Relaxed crystal structures

Cu2ZnO2 (P-3m1), relaxed in r2SCAN:
{"group": "P-3m1", "cell": {"a": 2.915, "c": 6.909}, "sites": [["Cu", "2d", "1/3", "2/3", 0.3652], ["Zn", "1a", 0, 0, 0], ["O", "2d", "1/3", "2/3", 0.8212]]}

Cu2ZnO2 (Ibam), relaxed in r2SCAN:
{"group": "Ibam", "cell": {"a": 5.048, "b": 9.886, "c": 5.752}, "sites": [["Zn", "4a", 0, 0, 0.25], ["O", "8j", 0.1513, 0.1137, 0], ["Cu", "8j", 0.4162, 0.2406, 0]]}

Cu2ZnO2 (P21212), relaxed in r2SCAN:
{"group": "P2_12_12", "cell": {"a": 5.672, "b": 5.667, "c": 31.146}, "sites": [["Zn", "4c", 0.6759, 0.3192, 0.0251], ["O", "4c", 0.3194, 0.3241, 0.0256], ["Zn", "4c", 0.174, 0.1817, 0.0762], ["O", "4c", 0.1824, 0.8253, 0.0758], ["Zn", "4c", 0.6704, 0.3169, 0.1262], ["O", "4c", 0.312, 0.3276, 0.1274], ["Zn", "4c", 0.1586, 0.1925, 0.1779], ["O", "4c", 0.1858, 0.8306, 0.1761], ["Cu", "4c", 0.425, 0.767, 0.2154], ["O", "4c", 0.2655, 0.2655, 0.237], ["Cu", "4c", 0.2501, 0.0244, 0.2774], ["Cu", "4c", 0.2458, 0.5065, 0.2763], ["O", "4c", 0.2412, 0.7623, 0.313], ["Cu", "4c", 0.0087, 0.2494, 0.3503], ["Cu", "4c", 0.5074, 0.249, 0.3501], ["O", "4c", 0.258, 0.2551, 0.3878], ["Cu", "4c", 0.2506, 0.0046, 0.4251], ["Cu", "4c", 0.2504, 0.5042, 0.4253], ["O", "4c", 0.2454, 0.7547, 0.4626], ["Cu", "4c", 0.5041, 0.2499, 0.4999]]}

Cu2ZnO2 (Pna21), relaxed in r2SCAN:
{"group": "Pna2_1", "cell": {"a": 5.766, "b": 7.654, "c": 5.458}, "sites": [["Zn", "4a", 0.053, 0.629, 0.3], ["O", "4a", 0.8977, 0.8502, 0.2331], ["O", "4a", 0.0097, 0.6003, 0.6716], ["Cu", "4a", 0.0045, 0.008, 0.4744], ["Cu", "4a", 0.2603, 0.7491, 0.724]]}

Cu2ZnO2 (Pca21), relaxed in r2SCAN:
{"group": "Pca2_1", "cell": {"a": 5.696, "b": 31.611, "c": 5.416}, "sites": [["Zn", "4a", 0.0879, 0.0246, 0], ["O", "4a", 0.0857, 0.0251, 0.3696], ["Zn", "4a", 0.5902, 0.0748, -0.0009], ["O", "4a", 0.5835, 0.0744, 0.3685], ["Zn", "4a", 0.0956, 0.1237, -0.0021], ["O", "4a", 0.0772, 0.1251, 0.3653], ["Zn", "4a", 0.6082, 0.1747, -0.0103], ["O", "4a", 0.5757, 0.1726, 0.3544], ["Cu", "4a", 0.3237, 0.2106, 0.3919], ["O", "4a", 0.0143, 0.2321, 0.4051], ["Cu", "4a", -0.0043, 0.2721, 0.158], ["Cu", "4a", -0.0008, 0.2739, 0.6439], ["O", "4a", -0.0077, 0.3113, 0.9053], ["Cu", "4a", 0.2439, 0.3478, 0.9068], ["Cu", "4a", 0.743, 0.3481, 0.9063], ["O", "4a", 0.007, 0.3849, 0.4065], ["Cu", "4a", 0.0005, 0.424, 0.1565], ["Cu", "4a", 0.0004, 0.4241, 0.6564], ["O", "4a", -0.004, 0.4633, 0.9065], ["Cu", "4a", 0.2467, 0.4999, 0.9065]]}

Cu2ZnO2 (P1), relaxed in r2SCAN:
{"group": "P1", "cell": {"a": 4.346, "b": 4.343, "c": 13.051, "alpha": 90, "beta": 91.12, "gamma": 91.25}, "sites": [["Zn", "1a", 0, 0, 0], ["Zn", "1a", 0.4805, 0.5226, 0.0012], ["O", "1a", 0.2412, 0.2628, 0.093], ["O", "1a", 0.7489, 0.7583, 0.0937], ["Zn", "1a", 0.5427, 1.0545, 0.1767], ["Cu", "1a", -0.0338, 0.4753, 0.1899], ["O", "1a", 0.2786, 0.7833, 0.2614], ["Cu", "1a", 1.0217, 1.0339, 0.33], ["Cu", "1a", 0.5332, 0.5223, 0.3298], ["O", "1a", 0.7737, 0.2699, 0.4098], ["Cu", "1a", 0.5268, 1.0195, 0.489], ["Cu", "1a", 1.0266, 0.5197, 0.4902], ["O", "1a", 0.2824, 0.7698, 0.5693], ["Cu", "1a", 1.0205, 1, 0.646], ["Cu", "1a", 0.5225, 0.5017, 0.6431], ["O", "1a", 0.7568, 0.2353, 0.7181], ["Cu", "1a", 1.0026, 0.497, 0.8065], ["Zn", "1a", 0.4948, 0.035, 0.8204], ["O", "1a", 0.2361, 0.7597, 0.8934], ["O", "1a", 0.7336, 0.2615, 0.921]]}

Cu2ZnO2 (P212121), relaxed in r2SCAN:
{"group": "P2_12_12_1", "cell": {"a": 5.474, "b": 5.79, "c": 8.256}, "sites": [["Zn", "4a", 0.0181, 0.7412, 0.6291], ["O", "4a", 0.2052, 0.093, 0.0316], ["O", "4a", 0.151, 0.454, 0.7178], ["Cu", "4a", 0.2718, 0.7825, 0.0731], ["Cu", "4a", 0.9447, 0.0464, 0.1743]]}

Cu2ZnO2 (P21), relaxed in r2SCAN:
{"group": "P2_1", "cell": {"a": 5.769, "b": 5.43, "c": 31.021, "beta": 88.69}, "sites": [["Zn", "2a", 0.0887, 0, 0.0254], ["Zn", "2a", 0.4097, 0.4967, 0.0253], ["O", "2a", 0.0863, 0.3682, 0.0238], ["O", "2a", 0.4118, 0.868, 0.0261], ["Zn", "2a", 0.5848, -0.0036, 0.0765], ["Zn", "2a", 0.9026, 0.4991, 0.0736], ["O", "2a", 0.5784, 0.3662, 0.076], ["O", "2a", 0.9078, 0.8662, 0.0756], ["Zn", "2a", 0.0907, -0.0123, 0.1242], ["Zn", "2a", 0.3993, 0.4939, 0.1284], ["O", "2a", 0.0887, 0.3585, 0.121], ["O", "2a", 0.4117, 0.8617, 0.1284], ["Zn", "2a", 0.5672, -0.0199, 0.18], ["O", "2a", 0.9135, 0.9108, 0.1777], ["O", "2a", 0.5332, 0.35, 0.1822], ["Cu", "2a", 0.8319, 0.3963, 0.1584], ["Cu", "2a", 0.0259, 0.1453, 0.2164], ["Cu", "2a", 0.0132, 0.6648, 0.2143], ["Zn", "2a", 0.4652, 0.4748, 0.2403], ["O", "2a", 0.5189, 0.8418, 0.2377], ["O", "2a", 0.1292, 0.4114, 0.2481], ["Cu", "2a", 0.8628, 0.4157, 0.2835], ["Cu", "2a", 0.2803, 0.919, 0.2758], ["Cu", "2a", 0.7624, 0.9058, 0.2754], ["O", "2a", 0.5517, 0.4164, 0.3019], ["O", "2a", 1.0195, 0.9451, 0.311], ["Cu", "2a", 0.5231, 0.1643, 0.3417], ["Cu", "2a", 0.5263, 0.6677, 0.3425], ["Cu", "2a", 1.0253, 0.1847, 0.3523], ["Cu", "2a", 1.0228, 0.6942, 0.3504], ["O", "2a", 0.0276, 0.4433, 0.3897], ["O", "2a", 0.5135, 0.9186, 0.3836], ["Cu", "2a", 0.2715, 0.4293, 0.4258], ["Cu", "2a", 0.7754, 0.4296, 0.426], ["Cu", "2a", 0.2598, 0.929, 0.4215], ["Cu", "2a", 0.762, 0.9289, 0.4206], ["O", "2a", 0.5184, 0.4173, 0.4611], ["O", "2a", 0.0046, 0.9336, 0.4593], ["Cu", "2a", 0.0003, 0.1822, 0.5003], ["Cu", "2a", 0.5, 0.168, 0.5001]]}

Cu2ZnO2 (Pca21), relaxed in r2SCAN:
{"group": "Pca2_1", "cell": {"a": 5.681, "b": 15.687, "c": 5.448}, "sites": [["Zn", "4a", 0.0992, 0.0485, 0.998], ["O", "4a", 0.0734, 0.0518, 0.3635], ["Zn", "4a", 0.6095, 0.1519, 0.9908], ["O", "4a", 0.5749, 0.1465, 0.3534], ["Cu", "4a", 0.3234, 0.2235, 0.3914], ["O", "4a", 0.0142, 0.2672, 0.4067], ["Cu", "4a", 0.9953, 0.3471, 0.1594], ["Cu", "4a", 0.9986, 0.351, 0.6453], ["O", "4a", 0.9881, 0.4257, 0.907], ["Cu", "4a", 0.2391, 0.4995, 0.9084]]}
